Relaxed crystal structures

KAuSb (Pmmn), relaxed in r2SCAN:
{"group": "Pmmn", "origin": 1, "cell": {"a": 7.726, "b": 6.852, "c": 7.325}, "sites": [["K", "2b", 0, 0.5, 0.3165], ["K", "2a", 0, 0, 0.718], ["Au", "4c", 0.25, 0.25, 0], ["Sb", "4f", 0.191, 0, 0.2673]]}

NaAuSb (Pmmn), relaxed in r2SCAN:
{"group": "Pmmn", "origin": 1, "cell": {"a": 6.937, "b": 5.936, "c": 7.377}, "sites": [["Na", "2b", 0, 0.5, 0.3055], ["Na", "2a", 0, 0, 0.7133], ["Au", "4c", 0.25, 0.25, 0], ["Sb", "4f", 0.2136, 0, 0.2985]]}

KAuSb (C2/m), no spin, relaxed in r2SCAN:
{"group": "C2/m", "cell": {"a": 10.853, "b": 7.269, "c": 6.886, "beta": 129.26}, "sites": [["K", "2b", 0, 0.5, 0], ["K", "2c", 0, 0, 0.5], ["Au", "4e", 0.25, 0.25, 0], ["Sb", "4i", 0.1754, 0, 0.1922]]}
